Relaxed structures from a DFT study of the asymmetric 14.6° tilt grain boundary about [0001], (5 -9 4 0)/(1 -3 2 0) in hcp Ru

They can include metastable forms and reference structures, such as a clean host or a free molecule. Learned potentials proposed many of the starting structures, and made any amorphous part.

A form of the boundary (Ru328), relaxed in r2SCAN:
328
Lattice="4.2623 0 -0.0019 0 21.2914 -0.0001 0.0155 -8.0823 49.2628" pbc="T T T"
Ru 1.065 1.571 0.092
Ru 3.197 3.142 0.184
Ru 1.065 6.286 0.419
Ru 3.197 7.854 0.52
Ru 1.065 10.992 0.699
Ru 3.197 12.561 0.78
Ru 1.064 15.708 0.985
Ru 3.196 17.273 1.109
Ru 1.064 20.417 1.305
Ru 3.197 0.693 1.389
Ru 1.065 3.848 1.58
Ru 3.196 5.411 1.712
Ru 1.064 8.55 1.922
Ru 3.197 10.117 2.003
Ru 1.064 13.269 2.17
Ru 3.196 14.837 2.275
Ru 1.064 17.975 2.511
Ru 3.196 19.54 2.601
Ru 1.064 1.4 2.774
Ru 3.196 2.972 2.859
Ru 1.064 6.113 3.118
Ru 3.195 7.674 3.223
Ru 1.064 10.815 3.393
Ru 3.195 12.39 3.457
Ru 1.064 15.543 3.673
Ru 3.195 17.105 3.812
Ru 1.063 20.231 3.999
Ru 3.195 0.512 4.07
Ru 1.064 3.679 4.247
Ru 3.195 5.249 4.431
Ru 1.063 8.365 4.631
Ru 3.195 9.926 4.698
Ru 1.063 13.103 4.84
Ru 3.195 14.68 4.954
Ru 1.063 17.798 5.235
Ru 3.194 19.356 5.308
Ru 1.063 1.224 5.445
Ru 3.195 2.794 5.505
Ru 1.062 5.946 5.87
Ru 3.194 7.504 5.96
Ru 1.063 10.633 6.08
Ru 3.195 12.209 6.116
Ru 1.062 15.385 6.376
Ru 3.194 16.955 6.578
Ru 3.194 0.328 6.747
Ru 1.063 20.053 6.699
Ru 1.063 3.499 6.866
Ru 3.194 5.082 7.192
Ru 1.062 8.194 7.367
Ru 3.194 9.751 7.408
Ru 1.063 12.926 7.478
Ru 3.194 14.482 7.549
Ru 1.062 17.67 8.008
Ru 3.193 19.196 8.047
Ru 1.062 1.031 8.105
Ru 3.194 2.58 8.09
Ru 1.062 5.828 8.614
Ru 3.193 7.344 8.714
Ru 3.193 12.04 8.739
Ru 1.062 10.472 8.783
Ru 1.062 15.257 9.013
Ru 3.195 0.18 9.436
Ru 1.064 3.34 9.387
Ru 3.193 16.837 9.368
Ru 1.063 -1.419 9.496
Ru 3.192 5.004 10.042
Ru 1.061 12.764 10.05
Ru 3.193 14.337 10.103
Ru 1.062 7.994 10.235
Ru 3.192 9.608 10.166
Ru 1.062 0.942 10.731
Ru 3.194 2.487 10.655
Ru 3.194 19.078 10.91
Ru 1.063 17.494 10.997
Ru 3.193 11.961 11.355
Ru 1.062 10.446 11.463
Ru 1.065 3.554 11.786
Ru 3.192 7.34 11.756
Ru 1.06 5.917 12.009
Ru 3.195 0.293 12.095
Ru 1.063 -1.284 12.225
Ru 3.193 14.502 12.29
Ru 1.062 12.956 12.544
Ru 3.195 17.056 12.724
Ru 3.193 9.868 12.882
Ru 1.061 8.342 13.084
Ru 3.193 2.814 13.159
Ru 1.063 1.282 13.318
Ru 1.063 15.544 13.27
Ru 3.195 5.35 13.741
Ru 3.193 -1.757 13.756
Ru 3.194 12.435 13.951
Ru 1.062 18.038 13.998
Ru 1.063 10.897 14.131
Ru 1.063 3.821 14.295
Ru 3.194 7.868 14.624
Ru 3.194 0.771 14.753
Ru 3.194 14.984 14.818
Ru 1.063 6.368 14.916
Ru 1.062 -0.755 15
Ru 1.063 13.465 15.092
Ru 3.195 17.522 15.504
Ru 3.193 10.379 15.603
Ru 3.194 3.316 15.709
Ru 1.062 8.859 15.86
Ru 1.063 16.007 15.887
Ru 1.063 1.793 15.953
Ru 3.195 5.856 16.418
Ru 3.194 -1.265 16.475
Ru 3.194 12.941 16.543
Ru 1.062 18.507 16.738
Ru 1.063 4.338 16.841
Ru 1.063 11.405 16.799
Ru 3.194 8.37 17.342
Ru 3.194 1.269 17.407
Ru 3.194 15.5 17.391
Ru 1.063 6.852 17.636
Ru 1.062 -0.26 17.679
Ru 1.063 13.968 17.707
Ru 3.194 18.015 18.242
Ru 3.194 3.831 18.308
Ru 3.194 10.9 18.267
Ru 1.062 9.377 18.543
Ru 1.063 2.298 18.589
Ru 1.063 16.498 18.57
Ru 3.194 6.356 19.138
Ru 3.194 -0.751 19.155
Ru 3.194 13.453 19.175
Ru 1.063 -2.273 19.443
Ru 1.063 4.839 19.472
Ru 1.062 11.922 19.453
Ru 3.194 8.882 20.028
Ru 3.194 15.99 20.047
Ru 3.194 1.788 20.055
Ru 1.063 0.263 20.343
Ru 1.063 7.362 20.33
Ru 1.062 14.465 20.349
Ru 3.194 -2.775 20.924
Ru 3.194 4.327 20.943
Ru 3.194 11.42 20.926
Ru 1.062 2.8 21.241
Ru 1.062 9.894 21.218
Ru 1.062 16.998 21.226
Ru 3.194 -0.238 21.821
Ru 3.194 6.86 21.812
Ru 3.194 13.955 21.824
Ru 1.062 -1.764 22.112
Ru 1.062 5.338 22.123
Ru 1.062 12.431 22.114
Ru 3.194 2.299 22.717
Ru 3.194 9.392 22.699
Ru 3.194 16.493 22.707
Ru 1.062 0.774 23.009
Ru 1.062 7.869 22.996
Ru 1.062 14.966 23.009
Ru 3.194 -2.266 23.592
Ru 3.194 4.834 23.603
Ru 3.194 11.93 23.593
Ru 1.062 -3.79 23.894
Ru 1.062 3.311 23.9
Ru 1.062 10.403 23.887
Ru 3.194 0.267 24.484
Ru 3.193 7.366 24.475
Ru 3.194 14.466 24.487
Ru 1.062 -1.257 24.776
Ru 1.062 5.844 24.788
Ru 1.062 12.942 24.779
Ru 3.194 2.806 25.376
Ru 3.194 9.898 25.363
Ru 3.193 16.999 25.369
Ru 1.062 1.279 25.67
Ru 1.062 8.375 25.66
Ru 1.062 15.475 25.671
Ru 3.194 -1.757 26.254
Ru 3.194 5.34 26.266
Ru 3.194 12.435 26.254
Ru 1.061 10.91 26.546
Ru 1.062 -3.284 26.556
Ru 1.062 3.817 26.564
Ru 3.194 0.778 27.148
Ru 3.194 7.871 27.14
Ru 3.194 14.973 27.151
Ru 1.062 -0.746 27.439
Ru 1.061 13.447 27.442
Ru 1.062 6.349 27.451
Ru 3.193 -3.789 28.037
Ru 3.194 3.315 28.045
Ru 3.193 10.409 28.022
Ru 1.062 1.789 28.337
Ru 1.062 8.882 28.32
Ru 1.061 15.984 28.338
Ru 3.193 -1.256 28.913
Ru 3.193 5.847 28.933
Ru 3.193 12.946 28.92
Ru 1.062 -2.781 29.216
Ru 1.062 4.327 29.235
Ru 1.062 11.421 29.208
Ru 3.193 1.287 29.81
Ru 3.193 8.37 29.79
Ru 3.193 15.482 29.82
Ru 1.062 -0.244 30.088
Ru 1.062 6.853 30.125
Ru 1.062 13.96 30.108
Ru 3.193 -3.289 30.693
Ru 3.194 3.832 30.72
Ru 3.193 10.911 30.674
Ru 1.062 -4.806 31.021
Ru 1.062 2.309 30.995
Ru 1.062 9.378 30.955
Ru 3.193 -0.759 31.556
Ru 3.193 6.357 31.627
Ru 3.194 13.469 31.584
Ru 1.061 -2.291 31.872
Ru 1.061 4.839 31.921
Ru 1.062 11.94 31.856
Ru 3.193 8.871 32.422
Ru 3.193 -5.298 32.524
Ru 3.193 1.804 32.463
Ru 1.061 0.268 32.72
Ru 1.061 7.353 32.845
Ru 1.062 14.474 32.788
Ru 3.193 11.416 33.31
Ru 3.193 -2.798 33.376
Ru 3.194 4.35 33.403
Ru 1.061 9.893 33.554
Ru 1.063 2.83 33.66
Ru 1.061 -4.313 33.759
Ru 3.193 -0.256 34.171
Ru 3.193 6.841 34.347
Ru 3.194 13.964 34.263
Ru 1.062 -1.775 34.445
Ru 1.062 12.438 34.51
Ru 1.062 5.341 34.639
Ru 3.193 9.388 34.968
Ru 3.193 2.312 35.132
Ru 3.193 -4.829 35.265
Ru 1.062 0.774 35.312
Ru 1.061 7.859 35.521
Ru 1.063 14.966 35.506
Ru 3.193 11.927 35.945
Ru 3.192 -2.335 35.993
Ru 1.062 10.395 36.104
Ru 3.194 4.867 36.179
Ru 1.063 3.341 36.38
Ru 1.061 -3.847 36.539
Ru 3.193 0.253 36.719
Ru 1.063 -1.293 36.973
Ru 3.193 14.493 37.038
Ru 1.061 12.916 37.168
Ru 3.196 7.292 37.254
Ru 1.064 5.869 37.507
Ru 3.191 9.655 37.477
Ru 3.194 2.763 37.8
Ru 1.063 1.248 37.908
Ru 3.193 -4.285 38.266
Ru 1.062 -5.869 38.353
Ru 3.194 12.267 38.532
Ru 1.062 10.722 38.607
Ru 3.194 5.215 39.027
Ru 1.063 3.601 39.097
Ru 1.063 -1.128 39.159
Ru 3.194 0.445 39.213
Ru 1.063 8.205 39.22
Ru 1.061 13.029 39.826
Ru 3.193 14.628 39.767
Ru 1.063 -3.628 39.894
Ru 3.192 9.869 39.876
Ru 3.194 -2.048 40.25
Ru 1.062 1.169 40.524
Ru 3.194 2.737 40.48
Ru 1.063 5.865 40.549
Ru 3.194 7.381 40.649
Ru 1.063 -5.987 41.216
Ru 1.062 10.629 41.173
Ru 3.194 12.178 41.158
Ru 3.194 -4.461 41.255
Ru 1.062 -1.273 41.714
Ru 3.193 0.283 41.785
Ru 1.062 3.458 41.854
Ru 3.194 5.015 41.896
Ru 1.062 8.127 42.071
Ru 3.193 9.71 42.397
Ru 1.061 12.881 42.516
Ru 3.193 -6.844 42.564
Ru 1.061 -3.746 42.685
Ru 3.194 -2.176 42.887
Ru 1.061 1 43.147
Ru 3.193 2.576 43.183
Ru 1.062 5.705 43.303
Ru 3.193 7.263 43.393
Ru 1.061 10.415 43.758
Ru 3.192 11.985 43.818
Ru 1.062 -6.147 43.955
Ru 3.193 -4.589 44.028
Ru 1.061 -1.471 44.309
Ru 3.193 0.106 44.423
Ru 1.061 3.283 44.565
Ru 3.193 4.844 44.632
Ru 1.061 7.96 44.832
Ru 3.192 9.53 45.016
Ru 1.061 12.697 45.193
Ru 3.193 -7.022 45.264
Ru 1.061 -3.896 45.45
Ru 3.192 -2.334 45.59
Ru 1.061 0.819 45.806
Ru 3.192 2.394 45.87
Ru 1.06 5.535 46.04
Ru 3.192 7.096 46.145
Ru 1.06 10.237 46.404
Ru 3.191 11.809 46.489
Ru 1.06 -6.331 46.661
Ru 3.192 -4.766 46.752
Ru 1.06 -1.628 46.988
Ru 3.191 -0.06 47.092
Ru 1.059 3.092 47.26
Ru 3.192 4.659 47.341
Ru 1.06 7.798 47.55
Ru 3.191 9.361 47.683
Ru 1.059 12.516 47.874
Ru 3.191 -7.208 47.958
Ru 1.06 -4.064 48.153
Ru 3.191 -2.499 48.277
Ru 1.059 0.648 48.483
Ru 3.191 2.217 48.564
Ru 1.059 5.355 48.742
Ru 3.191 6.923 48.844
Ru 1.058 10.067 49.079
Ru 3.191 11.638 49.171
